Relaxed crystal structures

MgZn3O4 (P-4m2), relaxed in HSE06:
{"group": "P-4m2", "cell": {"a": 3.237, "c": 9.083}, "sites": [["Mg", "1a", 0, 0, 0], ["Zn", "1d", 0, 0, 0.5], ["Zn", "2f", 0.5, 0.5, 0.249], ["O", "2g", 0, 0.5, 0.1228], ["O", "2g", 0, 0.5, 0.6254]]}

MgZn3O4 (R3m), relaxed in HSE06:
{"group": "R3m", "cell": {"a": 3.232, "c": 31.579}, "sites": [["Mg", "3a", 0, 0, 0], ["Zn", "3a", 0, 0, 0.251], ["Zn", "3a", 0, 0, 0.5006], ["Zn", "3a", 0, 0, 0.7505], ["O", "3a", 0, 0, 0.0625], ["O", "3a", 0, 0, 0.3137], ["O", "3a", 0, 0, 0.5633], ["O", "3a", 0, 0, 0.8131]]}

Zn3BeO4 (Cm), relaxed in HSE06:
{"group": "Cm", "cell": {"a": 11.521, "b": 3.099, "c": 5.391, "beta": 118.85}, "sites": [["Be", "2a", 0, 0, 0], ["Zn", "2a", 0.2634, 0, 0.5855], ["Zn", "2a", 0.5052, 0, 0.4858], ["Zn", "2a", 0.742, 0, 0.0598], ["O", "2a", 0.0659, 0, 0.3505], ["O", "2a", 0.3144, 0, 0.296], ["O", "2a", 0.5476, 0, 0.8969], ["O", "2a", 0.8367, 0, 0.8341]]}

CaZn3O4 (Pmn21), relaxed in HSE06:
{"group": "Pmn2_1", "cell": {"a": 6.763, "b": 5.833, "c": 5.319}, "sites": [["Ca", "2a", 0, 0.8366, 0], ["Zn", "2a", 0, 0.1837, 0.5094], ["Zn", "4b", 0.2516, 0.338, 0.0071], ["O", "2a", 0, 0.8441, 0.4337], ["O", "2a", 0, 0.2026, 0.8817], ["O", "4b", 0.2307, 0.3469, 0.3776]]}

MgZn3O4 (P-4m2), relaxed in HSE06:
{"group": "P-4m2", "cell": {"a": 3.237, "c": 18.168}, "sites": [["Mg", "2g", 0, 0.5, 0.8127], ["Zn", "2g", 0, 0.5, 0.0628], ["Zn", "2g", 0, 0.5, 0.3118], ["Zn", "2g", 0, 0.5, 0.5627], ["O", "1a", 0, 0, 0], ["O", "2f", 0.5, 0.5, 0.1259], ["O", "2e", 0, 0, 0.2487], ["O", "2f", 0.5, 0.5, 0.3746], ["O", "1d", 0, 0, 0.5]]}

Tl3AsO4 (P63), relaxed in HSEsol:
{"group": "P6_3", "cell": {"a": 8.741, "c": 5.138}, "sites": [["Tl", "6c", 0.365, 0.276, 0.25], ["As", "2b", "1/3", "2/3", 0.239], ["O", "2b", "1/3", "2/3", 0.9083], ["O", "6c", 0.4694, 0.5953, 0.3413]]}
